Relaxed structures from a DFT study of these cases:
- WCl5 adsorbed on a full inhibitor layer of acetylacetone (enol) (bound by Hacac + NH2* → C5H7O2* + NH3; 3.4 per nm²) on amorphous Si3N4 with 4.3 NH2 and 4.3 NH per nm²
- the reaction [C5H7O2]* + WCl5 → Cl* + [C5H7O2]WCl4 at a full inhibitor layer of acetylacetone (enol) (bound by Hacac + NH2* → C5H7O2* + NH3; 3.4 per nm²) on amorphous Si3N4 with 4.3 NH2 and 4.3 NH per nm²
- the reaction N-H* + WCl5 → N-WCl4* + HCl at a full inhibitor layer of acetylacetone (enol) (bound by Hacac + NH2* → C5H7O2* + NH3; 3.4 per nm²) on amorphous Si3N4 with 4.3 NH2 and 4.3 NH per nm²
- WCl5 adsorbed on a full inhibitor layer of acetylacetone (enol) (bound by Hacac + NH2* → C5H7O2* + NH3; 3.4 per nm²), less one molecule per cell, on amorphous Si3N4 with 4.3 NH2 and 4.3 NH per nm²
- the reaction N-H* + WCl5 → N-WCl4* + HCl at a full inhibitor layer of acetylacetone (enol) (bound by Hacac + NH2* → C5H7O2* + NH3; 3.4 per nm²), less one molecule per cell, on amorphous Si3N4 with 4.3 NH2 and 4.3 NH per nm²
- the reaction [C5H7O2]* + WCl5 → Cl* + [C5H7O2]WCl4 at a full inhibitor layer of acetylacetone (enol) (bound by Hacac + NH2* → C5H7O2* + NH3; 3.4 per nm²), less one molecule per cell, on amorphous Si3N4 with 4.3 NH2 and 4.3 NH per nm²

They can include metastable forms and reference structures, such as a clean host or a free molecule. Learned potentials proposed many of the starting structures, and made any amorphous part.

A slab (C15Cl5H43N43O6Si31W, net moment 1 μB), relaxed in r2SCAN+rVV10 with the first 39 atoms held:
144
Lattice="10.7284 0 0 0.5929 10.8538 0 0 0 27.5" pbc="T T F"
H 2.188 4.547 6
H 5.754 2.33 6.18
H 10.494 4.261 6.169
H 3.997 7.335 6.398
H 6.981 8.052 6.417
H 3.483 2.948 6.589
H 6.258 10.457 6.727
H 5.228 4.859 6.786
Si 1.007 4.577 6.898
H 1.956 8.568 7.009
H 10.335 1.802 7.178
N 3.734 6.919 7.282
Si 5.192 1.868 7.478
N 3.711 2.662 7.536
N 8.811 6.255 7.483
H 2.967 10.382 7.474
N 5.474 0.144 7.553
H 8.732 0.884 7.605
H 11.187 8.916 7.608
N 0.959 6.191 7.706
Si 7.428 7.49 7.714
N 8.138 0.096 7.828
Si 4.791 5.75 7.882
Si 2.231 7.385 7.867
N 10.335 8.554 8.019
N 1.193 3.546 8.275
Si 10.277 6.88 8.401
N 3.258 10.443 8.433
Si 10.619 2.415 8.501
N 6.178 6.616 8.522
Si 6.697 0.455 8.707
N 6.376 2.136 8.839
Si 2.889 3.427 8.774
Si 9.291 9.658 8.783
Si 8.696 4.95 8.914
N 7.897 8.588 8.904
N 9.094 3.269 8.985
N 3.942 4.813 9.137
N 2.371 7.853 9.543
N 0.546 1.135 9.546
Si 2.264 0.795 9.612
Si 3.489 9.26 9.631
Si 7.5 3.025 9.842
N 9.785 5.974 9.793
N 7.274 4.739 9.893
N 3.065 2.268 10.006
N 4.984 8.627 10.004
Si 6.642 8.923 10.038
Si 6.427 6.198 10.218
N 7.106 10.534 10.338
N 9.649 10.535 10.301
Si 3.937 5.091 10.828
N 3.427 10.561 10.805
Si 10.532 0.264 10.877
Si 1.969 7.076 11.106
N 7.034 7.593 11.104
N 5.016 6.285 11.249
N 2.317 5.347 11.313
N 7.8 2.446 11.452
Si 10.02 5.765 11.454
Si 8.434 10.355 11.503
Si 3.67 2.446 11.62
N 4.647 3.787 11.596
Si 4.723 7.949 11.625
N 0.974 9.684 11.598
N 10.512 4.125 11.806
N 0.386 7.056 11.75
N 3.047 7.998 12.139
N 4.744 1.262 12.227
N 10.502 1.361 12.241
Si 9.433 2.771 12.29
Si 1.428 4.242 12.336
N 8.977 8.869 12.32
Si 4.386 10.705 12.255
Si 10.647 8.58 12.415
Si 6.466 1.754 12.545
H 5.147 3.97 12.466
N 8.7 6.029 12.53
Si 7.944 7.533 12.526
N 2.223 2.715 12.598
N 5.265 9.281 12.594
Si 2.144 9.364 12.836
N 7.395 0.374 12.902
Si 1.278 1.375 13.171
N 2.939 10.838 13.307
H 8.806 5.531 13.407
H 5.787 9.285 13.465
H 7.762 10.643 13.702
N 6.196 2.88 13.802
H 3.667 6.235 13.803
N 9.06 3.16 13.918
O 1.233 4.894 13.871
N 0.868 8.804 13.868
O 7.145 7.807 13.954
H 7.042 3.298 14.176
H 6.349 5.309 14.241
H 3.842 4.542 14.254
H 9.679 3.812 14.393
H 8.855 2.38 14.526
H 5.603 2.543 14.549
C 3.452 5.505 14.591
H 0.988 8.076 14.561
O 0.692 1.63 14.715
C 1.983 5.454 14.81
C 6.621 7.247 15.046
O 6.292 10.214 15.144
C 6.717 5.777 15.156
H 2.951 2.97 15.295
H 7.765 5.491 15.288
H 9.666 0.302 15.372
O 9.856 5.612 15.419
H 3.969 5.809 15.497
H 3.199 1.27 15.624
H 8.08 0.957 15.917
C 1.209 1.914 15.894
C 1.405 6.007 15.914
C 2.669 2.163 15.974
H 6.163 5.396 16.011
C 6.033 8.014 16.007
C 5.877 9.454 16.028
C 10.707 6.134 16.141
C 9.071 0.616 16.224
H 2.072 6.45 16.644
H 5.645 7.472 16.86
H 9.479 10.605 16.871
C 0.384 2.011 16.988
H 2.992 2.402 16.984
H 4.036 9.922 16.966
C 9.747 1.642 17.069
Cl 6.24 2.563 17.097
C 5.105 10.012 17.194
H 4.754 0.209 17.334
C 10.294 6.985 17.315
H 9.22 7.152 17.299
H 10.828 7.938 17.311
H 0.801 2.455 17.883
O 9.081 2.144 18.032
H 5.289 9.459 18.115
H 10.557 6.476 18.247
Cl 7.832 4.789 18.832
W 7.471 2.516 19.126
Cl 7.194 0.207 19.212
Cl 5.516 2.809 20.273
Cl 8.75 2.554 21.016

A slab (C15Cl5H43N43O6Si31W, net moment 1 μB), relaxed in r2SCAN+rVV10 with the first 39 atoms held:
144
Lattice="10.7284 0 0 0.5929 10.8538 0 0 0 27.5" pbc="T T F"
H 2.188 4.547 6
H 5.754 2.33 6.18
H 10.494 4.261 6.169
H 3.997 7.335 6.398
H 6.981 8.052 6.417
H 3.483 2.948 6.589
H 6.258 10.457 6.727
H 5.228 4.859 6.786
Si 1.007 4.577 6.898
H 1.956 8.568 7.009
H 10.335 1.802 7.178
N 3.734 6.919 7.282
Si 5.192 1.868 7.478
N 3.711 2.662 7.536
N 8.811 6.255 7.483
H 2.967 10.382 7.474
N 5.474 0.144 7.553
H 8.732 0.884 7.605
H 11.187 8.916 7.608
N 0.959 6.191 7.706
Si 7.428 7.49 7.714
N 8.138 0.096 7.828
Si 4.791 5.75 7.882
Si 2.231 7.385 7.867
N 10.335 8.554 8.019
N 1.193 3.546 8.275
Si 10.277 6.88 8.401
N 3.258 10.443 8.433
Si 10.619 2.415 8.501
N 6.178 6.616 8.522
Si 6.697 0.455 8.707
N 6.376 2.136 8.839
Si 2.889 3.427 8.774
Si 9.291 9.658 8.783
Si 8.696 4.95 8.914
N 7.897 8.588 8.904
N 9.094 3.269 8.985
N 3.942 4.813 9.137
N 2.371 7.853 9.543
Si 2.254 0.795 9.611
N 0.533 1.127 9.551
Si 3.486 9.264 9.634
Si 7.502 3.026 9.84
N 9.797 5.962 9.787
N 7.275 4.739 9.895
N 3.055 2.268 10.005
N 4.986 8.644 10.012
Si 6.645 8.919 10.038
Si 6.427 6.2 10.215
N 7.106 10.531 10.344
N 9.648 10.503 10.325
Si 3.933 5.098 10.825
N 3.418 10.568 10.804
Si 10.529 0.256 10.897
Si 1.965 7.077 11.108
N 7.05 7.589 11.09
N 5.014 6.295 11.236
N 2.315 5.349 11.319
N 7.805 2.449 11.452
Si 10.028 5.761 11.453
Si 8.421 10.342 11.521
Si 3.667 2.449 11.616
N 4.647 3.788 11.576
Si 4.709 7.955 11.623
N 11.104 7.065 11.735
N 0.966 9.692 11.656
N 10.528 4.126 11.815
N 3.041 7.994 12.137
N 4.746 1.268 12.227
N 10.505 1.368 12.249
Si 4.393 10.7 12.247
Si 9.442 2.778 12.293
H 5.148 3.976 12.445
Si 1.437 4.247 12.359
Si 10.643 8.568 12.445
N 8.955 8.865 12.4
Si 6.459 1.788 12.54
N 8.726 6.037 12.533
Si 7.913 7.514 12.535
N 2.231 2.713 12.609
N 5.292 9.279 12.602
N 7.38 0.397 12.908
Si 2.157 9.341 12.876
Si 1.294 1.366 13.179
H 8.549 5.309 13.218
N 2.954 10.83 13.314
H 5.235 9.038 13.599
H 7.728 10.657 13.691
N 6.192 2.956 13.764
H 3.699 6.158 13.778
N 9.042 3.25 13.89
O 1.263 4.885 13.91
O 6.948 7.546 13.907
N 0.889 8.736 13.894
H 6.98 3.509 14.072
H 3.886 4.422 14.054
H 9.74 3.766 14.426
H 8.601 2.583 14.508
H 5.618 2.676 14.549
C 3.552 5.358 14.507
H 1.043 7.983 14.554
H 8.935 0.528 14.747
O 0.679 1.593 14.709
C 2.117 5.246 14.87
H 9.326 8.203 15.013
O 4.342 8.329 15.02
H 9.069 6.471 15.235
C 7.283 7.645 15.205
H 4.17 5.562 15.379
H 2.888 2.784 15.489
C 8.72 7.459 15.54
H 10.762 10.385 15.476
C 9.274 0.109 15.698
C 1.061 1.788 15.953
O 10.173 4.715 16.037
H 3.05 1.138 16.078
C 1.684 5.487 16.139
C 4.964 8.215 16.081
H 9.074 10.317 16.075
Cl 5.97 0.518 16.154
C 2.49 2.073 16.212
C 6.374 7.902 16.182
H 8.886 7.571 16.609
C 9.542 1.168 16.705
C 0.361 5.234 16.672
H 2.438 5.827 16.838
C 0.095 1.72 16.93
H 2.664 2.429 17.225
H 6.78 7.925 17.185
H 3.2 8.613 17.225
Cl 6.33 3.524 17.311
C 4.262 8.44 17.394
O 8.579 1.52 17.468
H 0.301 2.149 17.902
H 4.7 9.309 17.895
C 10.879 5.611 18.119
H 4.409 7.59 18.064
W 6.755 1.411 18.213
H 11.058 6.68 18.265
H 9.866 5.358 18.425
H 0.869 5.089 18.757
Cl 7.911 10.088 18.833
Cl 4.634 1.146 19.07
Cl 7.48 2.337 20.164

A slab (C15H43N43O6Si31), relaxed in r2SCAN+rVV10 with the first 39 atoms held:
138
Lattice="10.7284 0 0 0.5929 10.8538 0 0 0 27.5" pbc="T T F"
H 2.188 4.547 6
H 5.754 2.33 6.18
H 10.494 4.261 6.169
H 3.997 7.335 6.398
H 6.981 8.052 6.417
H 3.483 2.948 6.589
H 6.258 10.457 6.727
H 5.228 4.859 6.786
Si 1.007 4.577 6.898
H 1.956 8.568 7.009
H 10.335 1.802 7.178
N 3.734 6.919 7.282
Si 5.192 1.868 7.478
N 3.711 2.662 7.536
N 8.811 6.255 7.483
H 2.967 10.382 7.474
N 5.474 0.144 7.553
H 8.732 0.884 7.605
H 11.187 8.916 7.608
N 0.959 6.191 7.706
Si 7.428 7.49 7.714
N 8.138 0.096 7.828
Si 4.791 5.75 7.882
Si 2.231 7.385 7.867
N 10.335 8.554 8.019
N 1.193 3.546 8.275
Si 10.277 6.88 8.401
N 3.258 10.443 8.433
Si 10.619 2.415 8.501
N 6.178 6.616 8.522
Si 6.697 0.455 8.707
N 6.376 2.136 8.839
Si 2.889 3.427 8.774
Si 9.291 9.658 8.783
Si 8.696 4.95 8.914
N 7.897 8.588 8.904
N 9.094 3.269 8.985
N 3.942 4.813 9.137
N 2.371 7.853 9.543
N 0.535 1.125 9.547
Si 2.256 0.796 9.61
Si 3.486 9.263 9.633
Si 7.5 3.029 9.841
N 9.793 5.966 9.79
N 7.274 4.741 9.889
N 3.063 2.267 10.003
N 4.986 8.641 10.016
Si 6.645 8.922 10.041
Si 6.428 6.2 10.213
N 9.653 10.489 10.319
N 7.111 10.533 10.355
Si 3.938 5.091 10.826
N 3.42 10.567 10.803
Si 10.53 0.248 10.89
Si 1.965 7.07 11.106
N 7.052 7.587 11.09
N 5.016 6.291 11.238
N 2.317 5.34 11.313
N 7.798 2.47 11.453
Si 10.025 5.755 11.455
Si 8.432 10.317 11.527
Si 3.672 2.445 11.616
N 4.654 3.785 11.587
Si 4.699 7.949 11.624
N 0.973 9.683 11.647
N 11.109 7.051 11.745
N 10.519 4.121 11.809
N 3.037 7.983 12.141
N 4.751 1.264 12.227
N 10.505 1.361 12.236
Si 4.393 10.699 12.244
Si 9.439 2.765 12.292
Si 1.432 4.233 12.34
H 5.163 3.985 12.447
Si 10.657 8.56 12.446
N 8.977 8.846 12.388
Si 6.474 1.76 12.545
N 8.72 6.028 12.54
Si 7.925 7.515 12.525
N 2.227 2.705 12.593
N 5.281 9.272 12.598
N 7.365 0.351 12.889
Si 2.157 9.342 12.873
Si 1.278 1.367 13.183
H 8.528 5.314 13.233
N 2.954 10.829 13.314
H 5.272 9.043 13.593
H 7.664 0.071 13.814
N 6.233 2.88 13.818
H 3.755 5.961 13.759
N 9.063 3.138 13.922
O 1.256 4.881 13.895
O 6.977 7.572 13.921
N 0.89 8.752 13.897
H 3.849 4.235 14.128
H 7.089 3.286 14.19
H 9.706 3.769 14.398
H 8.963 2.315 14.516
H 5.585 2.605 14.543
C 3.557 5.209 14.526
H 1.041 8.009 14.568
O 0.728 1.657 14.722
C 2.11 5.184 14.862
H 9.304 6.969 14.993
O 4.354 8.176 15.025
H 9.24 8.735 15.113
C 7.34 7.791 15.184
H 4.167 5.438 15.396
O 8.987 0.561 15.542
H 3.204 1.035 15.536
C 8.798 7.804 15.482
C 1.138 1.274 15.925
O 10.081 4.952 15.987
H 2.748 2.634 16.141
C 1.671 5.463 16.125
C 4.994 8.167 16.077
C 6.427 8.014 16.176
C 2.564 1.561 16.251
C 9.623 0.331 16.568
C 0.317 5.374 16.622
H 8.975 7.735 16.553
C 0.281 0.694 16.805
H 2.434 5.764 16.833
H 6.847 8.11 17.17
H 3.206 8.528 17.198
H 2.817 1.252 17.263
C 4.261 8.34 17.392
H 8.527 10.195 17.442
C 9.541 10.471 17.723
H 0.686 0.447 17.779
H 4.371 7.442 18.008
H 4.687 9.168 17.964
H 10.105 9.58 18.011
C 10.854 5.846 18.052
H 0.45 6.886 18.152
H 9.808 5.754 18.335
H 8.922 0.274 18.596
H 0.743 5.256 18.734

A slab (C15Cl4H42N43O6Si31W, net moment 1 μB), relaxed in r2SCAN+rVV10 with the first 39 atoms held:
142
Lattice="10.7284 0 0 0.5929 10.8538 0 0 0 27.5" pbc="T T F"
H 2.188 4.547 6
H 5.754 2.33 6.18
H 10.494 4.261 6.169
H 3.997 7.335 6.398
H 6.981 8.052 6.417
H 3.483 2.948 6.589
H 6.258 10.457 6.727
H 5.228 4.859 6.786
Si 1.007 4.577 6.898
H 1.956 8.568 7.009
H 10.335 1.802 7.178
N 3.734 6.919 7.282
Si 5.192 1.868 7.478
N 3.711 2.662 7.536
N 8.811 6.255 7.483
H 2.967 10.382 7.474
N 5.474 0.144 7.553
H 8.732 0.884 7.605
H 11.187 8.916 7.608
N 0.959 6.191 7.706
Si 7.428 7.49 7.714
N 8.138 0.096 7.828
Si 4.791 5.75 7.882
Si 2.231 7.385 7.867
N 10.335 8.554 8.019
N 1.193 3.546 8.275
Si 10.277 6.88 8.401
N 3.258 10.443 8.433
Si 10.619 2.415 8.501
N 6.178 6.616 8.522
Si 6.697 0.455 8.707
N 6.376 2.136 8.839
Si 2.889 3.427 8.774
Si 9.291 9.658 8.783
Si 8.696 4.95 8.914
N 7.897 8.588 8.904
N 9.094 3.269 8.985
N 3.942 4.813 9.137
N 2.371 7.853 9.543
Si 2.274 0.804 9.614
N 0.549 1.141 9.55
Si 3.491 9.264 9.635
Si 7.487 3.037 9.838
N 9.78 5.967 9.795
N 7.269 4.741 9.885
N 3.063 2.289 10.026
N 4.99 8.632 10.005
Si 6.648 8.912 10.045
Si 6.42 6.2 10.214
N 7.103 10.532 10.34
N 9.643 10.542 10.304
Si 3.927 5.096 10.824
N 3.454 10.579 10.792
Si 10.542 0.247 10.875
Si 1.956 7.079 11.098
N 7.068 7.565 11.081
N 5.006 6.295 11.232
N 2.297 5.337 11.278
N 7.779 2.512 11.487
Si 10.007 5.785 11.461
Si 8.424 10.351 11.505
Si 4.691 7.957 11.62
N 0.994 9.67 11.567
Si 3.644 2.455 11.661
N 4.631 3.805 11.657
N 11.099 7.071 11.727
N 10.495 4.127 11.813
N 3.032 7.993 12.124
N 4.752 1.282 12.225
N 10.488 1.361 12.237
Si 9.451 2.752 12.192
Si 4.4 10.704 12.25
Si 1.429 4.239 12.327
N 8.953 8.882 12.342
Si 10.638 8.597 12.408
Si 7.907 7.542 12.54
Si 6.44 1.769 12.594
N 2.188 2.696 12.636
H 5.004 4.104 12.552
N 8.711 6.045 12.579
N 5.299 9.281 12.579
N 7.405 0.406 12.886
Si 2.148 9.351 12.859
Si 1.259 1.325 13.241
N 2.956 10.826 13.283
H 8.971 5.723 13.51
H 3.752 6.099 13.557
H 5.234 9.045 13.577
O 1.258 4.97 13.807
N 0.84 8.841 13.827
H 7.936 10.736 13.751
O 6.956 7.621 13.912
N 9.119 3.073 13.974
N 6.285 2.712 14.053
H 8.149 3.372 14.143
H 3.793 4.462 14.259
H 9.717 3.806 14.395
C 3.51 5.503 14.437
H 9.239 2.225 14.538
O 0.558 1.337 14.748
C 2.057 5.553 14.698
H 0.841 8.476 14.764
O 4.231 8.298 14.902
H 9.066 9.162 14.948
H 9.254 7.423 15.129
C 7.238 8.084 15.147
H 4.083 5.877 15.276
O 9.995 5.391 15.428
H 2.507 2.949 15.464
C 8.672 8.282 15.459
Cl 4.437 0.816 15.828
W 6.156 2.392 15.789
C 1.502 6.07 15.826
H 0.95 3.664 15.881
C 0.979 1.59 16.014
C 4.846 8.411 15.966
C 6.287 8.369 16.077
Cl 7.625 0.62 16.183
C 1.662 2.887 16.151
C 10.844 5.903 16.177
H 2.166 6.525 16.548
H 8.833 8.434 16.521
O 0.52 9.529 16.528
Cl 7.841 3.693 16.784
Cl 4.738 3.82 16.966
H 6.686 8.666 17.038
H 3.043 8.839 17.027
C 0.655 0.867 17.107
H 2.027 3.06 17.158
C 4.084 8.61 17.25
C 11.261 10.47 17.309
C 10.456 6.34 17.562
H 9.39 6.192 17.721
H 10.731 7.39 17.698
H 4.526 9.414 17.841
H 4.145 7.695 17.85
H 0.928 1.364 18.032
H 11.019 5.758 18.297
C 10.565 10.366 18.649
H 9.933 9.48 18.677
H 9.375 0.403 18.849
H 0.589 10.292 19.441

A slab (C15H43N43O6Si31), relaxed in r2SCAN+rVV10 with the first 39 atoms held:
138
Lattice="10.7284 0 0 0.5929 10.8538 0 0 0 27.5" pbc="T T F"
H 2.188 4.547 6
H 5.754 2.33 6.18
H 10.494 4.261 6.169
H 3.997 7.335 6.398
H 6.981 8.052 6.417
H 3.483 2.948 6.589
H 6.258 10.457 6.727
H 5.228 4.859 6.786
Si 1.007 4.577 6.898
H 1.956 8.568 7.009
H 10.335 1.802 7.178
N 3.734 6.919 7.282
Si 5.192 1.868 7.478
N 3.711 2.662 7.536
N 8.811 6.255 7.483
H 2.967 10.382 7.474
N 5.474 0.144 7.553
H 8.732 0.884 7.605
H 11.187 8.916 7.608
N 0.959 6.191 7.706
Si 7.428 7.49 7.714
N 8.138 0.096 7.828
Si 4.791 5.75 7.882
Si 2.231 7.385 7.867
N 10.335 8.554 8.019
N 1.193 3.546 8.275
Si 10.277 6.88 8.401
N 3.258 10.443 8.433
Si 10.619 2.415 8.501
N 6.178 6.616 8.522
Si 6.697 0.455 8.707
N 6.376 2.136 8.839
Si 2.889 3.427 8.774
Si 9.291 9.658 8.783
Si 8.696 4.95 8.914
N 7.897 8.588 8.904
N 9.094 3.269 8.985
N 3.942 4.813 9.137
N 2.371 7.853 9.543
N 0.548 1.138 9.549
Si 2.267 0.796 9.613
Si 3.491 9.26 9.63
Si 7.498 3.025 9.843
N 9.781 5.977 9.792
N 7.275 4.739 9.894
N 3.068 2.27 10.008
N 4.986 8.624 10.004
Si 6.643 8.921 10.039
Si 6.425 6.196 10.217
N 7.106 10.533 10.337
N 9.651 10.54 10.3
Si 3.935 5.089 10.829
N 3.432 10.561 10.803
Si 10.535 0.266 10.881
Si 1.969 7.075 11.104
N 7.041 7.586 11.1
N 2.314 5.345 11.311
N 5.016 6.285 11.251
N 7.791 2.453 11.457
Si 10.018 5.766 11.451
Si 8.436 10.358 11.499
Si 3.661 2.449 11.629
N 4.644 3.789 11.607
Si 4.718 7.949 11.625
N 0.979 9.685 11.598
N 0.385 7.056 11.741
N 10.5 4.122 11.796
N 3.046 7.996 12.139
N 4.739 1.267 12.239
N 10.496 1.362 12.246
Si 9.426 2.768 12.292
Si 1.416 4.239 12.329
N 8.982 8.875 12.316
Si 4.383 10.707 12.257
Si 10.651 8.58 12.41
H 5.13 3.984 12.48
N 8.708 6.033 12.545
Si 7.954 7.539 12.516
Si 6.462 1.754 12.553
N 2.213 2.717 12.601
N 5.266 9.282 12.591
Si 2.146 9.364 12.84
N 7.393 0.373 12.896
Si 1.266 1.378 13.198
N 2.94 10.839 13.305
H 8.922 5.635 13.456
H 5.792 9.289 13.458
H 7.784 10.649 13.706
N 6.213 2.861 13.837
H 3.622 6.143 13.758
N 9.066 3.106 13.939
O 1.186 4.916 13.851
N 0.87 8.796 13.861
O 7.165 7.828 13.953
H 6.315 5.328 14.125
H 7.089 3.229 14.205
H 9.657 3.803 14.383
H 3.779 4.489 14.358
H 9.038 2.283 14.527
H 5.614 2.508 14.573
C 3.395 5.485 14.602
H 0.967 8.101 14.589
O 0.73 1.614 14.752
C 1.926 5.445 14.811
H 9.597 0.028 14.871
C 6.576 7.248 14.995
C 6.65 5.772 15.065
H 7.69 5.472 15.222
O 6.306 10.214 15.155
H 3.402 1.711 15.275
O 9.79 5.612 15.408
H 3.9 5.867 15.485
C 1.4 1.346 15.894
H 2.55 3.127 15.909
H 6.05 5.379 15.883
C 1.345 5.926 15.946
C 9.875 10.833 15.912
C 2.703 2.054 16.046
C 5.967 8 15.954
C 5.89 9.443 16.026
H 9.113 10.065 16.033
H 8.854 0.95 16.185
C 10.651 5.944 16.229
H 2.007 6.318 16.708
C 0.914 0.51 16.835
H 5.528 7.45 16.777
C 11.031 10.533 16.828
H 3.139 1.875 17.025
H 4.13 9.945 17.101
C 5.214 10.001 17.252
H 4.9 0.19 17.384
C 10.252 6.424 17.595
O 10.958 9.61 17.634
H 1.531 0.358 17.713
H 10.427 7.503 17.663
H 9.197 6.221 17.766
H 5.449 9.429 18.15
H 10.861 5.952 18.37

A slab (C15Cl5H43N43O6Si31W, net moment 1 μB), relaxed in r2SCAN+rVV10 with the first 39 atoms held:
144
Lattice="10.7284 0 0 0.5929 10.8538 0 0 0 27.5" pbc="T T F"
H 2.188 4.547 6
H 5.754 2.33 6.18
H 10.494 4.261 6.169
H 3.997 7.335 6.398
H 6.981 8.052 6.417
H 3.483 2.948 6.589
H 6.258 10.457 6.727
H 5.228 4.859 6.786
Si 1.007 4.577 6.898
H 1.956 8.568 7.009
H 10.335 1.802 7.178
N 3.734 6.919 7.282
Si 5.192 1.868 7.478
N 3.711 2.662 7.536
N 8.811 6.255 7.483
H 2.967 10.382 7.474
N 5.474 0.144 7.553
H 8.732 0.884 7.605
H 11.187 8.916 7.608
N 0.959 6.191 7.706
Si 7.428 7.49 7.714
N 8.138 0.096 7.828
Si 4.791 5.75 7.882
Si 2.231 7.385 7.867
N 10.335 8.554 8.019
N 1.193 3.546 8.275
Si 10.277 6.88 8.401
N 3.258 10.443 8.433
Si 10.619 2.415 8.501
N 6.178 6.616 8.522
Si 6.697 0.455 8.707
N 6.376 2.136 8.839
Si 2.889 3.427 8.774
Si 9.291 9.658 8.783
Si 8.696 4.95 8.914
N 7.897 8.588 8.904
N 9.094 3.269 8.985
N 3.942 4.813 9.137
N 2.371 7.853 9.543
Si 2.261 0.792 9.617
N 0.539 1.138 9.567
Si 3.488 9.259 9.636
Si 7.5 3.028 9.836
N 9.786 5.972 9.785
N 7.272 4.74 9.886
N 3.071 2.263 10
N 4.983 8.634 10.021
Si 6.642 8.921 10.038
Si 6.424 6.198 10.218
N 7.108 10.531 10.342
N 9.65 10.515 10.315
Si 3.938 5.093 10.825
N 3.419 10.56 10.815
Si 10.529 0.252 10.897
Si 1.967 7.077 11.105
N 7.034 7.592 11.098
N 2.314 5.346 11.293
N 5.015 6.287 11.251
N 7.804 2.454 11.443
Si 10.017 5.76 11.442
Si 8.431 10.334 11.515
Si 3.685 2.445 11.608
N 4.654 3.789 11.59
Si 4.724 7.948 11.644
N 0.959 9.676 11.628
N 11.108 7.053 11.736
N 10.506 4.11 11.773
N 3.045 7.993 12.146
N 4.748 1.259 12.226
N 10.506 1.364 12.277
Si 9.422 2.778 12.275
Si 1.421 4.243 12.303
Si 4.384 10.706 12.268
Si 10.635 8.558 12.439
N 8.958 8.851 12.365
Si 6.474 1.755 12.542
H 5.149 3.972 12.463
N 8.693 6.003 12.506
Si 7.924 7.501 12.529
N 2.229 2.722 12.572
N 5.254 9.282 12.63
N 7.421 0.388 12.891
Si 2.134 9.347 12.854
Si 1.307 1.387 13.149
N 2.916 10.84 13.314
H 8.865 5.573 13.409
H 5.786 9.273 13.499
H 7.822 10.684 13.72
N 6.211 2.89 13.787
O 1.183 4.934 13.802
N 9.042 3.169 13.907
H 3.737 5.81 13.889
O 7.007 7.612 13.898
N 0.875 8.757 13.879
H 7.05 3.34 14.132
H 9.686 3.809 14.356
H 8.848 2.392 14.526
H 5.587 2.601 14.529
H 3.674 4.154 14.512
H 6.092 5.278 14.477
H 0.969 8.036 14.584
C 3.391 5.191 14.724
C 1.916 5.3 14.847
C 6.83 7.146 15.143
O 6.732 10.074 15.111
Cl 0.761 1.941 15.195
H 7.712 5.223 15.174
C 6.722 5.673 15.273
O 9.804 5.904 15.268
H 3.885 5.512 15.638
H 9.386 9.417 15.707
Cl 4.017 1.299 15.934
H 10.814 10.416 15.887
C 1.303 5.687 15.994
H 3.787 8.298 16.091
H 6.316 5.39 16.243
C 10.597 5.719 16.196
C 6.709 7.983 16.203
C 6.755 9.432 16.167
C 9.969 10.004 16.424
O 2.239 10.355 16.765
H 9.331 10.798 16.807
H 1.939 5.832 16.854
C 3.456 8.367 17.133
H 6.598 7.516 17.174
C 2.152 9.079 17.185
W 2.119 1.234 17.268
H 6.348 0.346 17.352
C 10.356 9.066 17.536
C 6.824 10.128 17.492
H 9.687 4.435 17.594
C 10.078 5.458 17.583
H 3.377 7.367 17.552
C 0.995 8.544 17.616
H 4.217 8.927 17.673
H 9.264 6.143 17.817
Cl 2.604 3.404 17.865
H 1.071 7.582 18.106
H 7.646 9.711 18.081
H 5.908 9.957 18.061
O 9.517 8.611 18.302
Cl 10.802 1.49 18.377
H 10.848 5.513 18.352
Cl 3.11 0.385 19.137
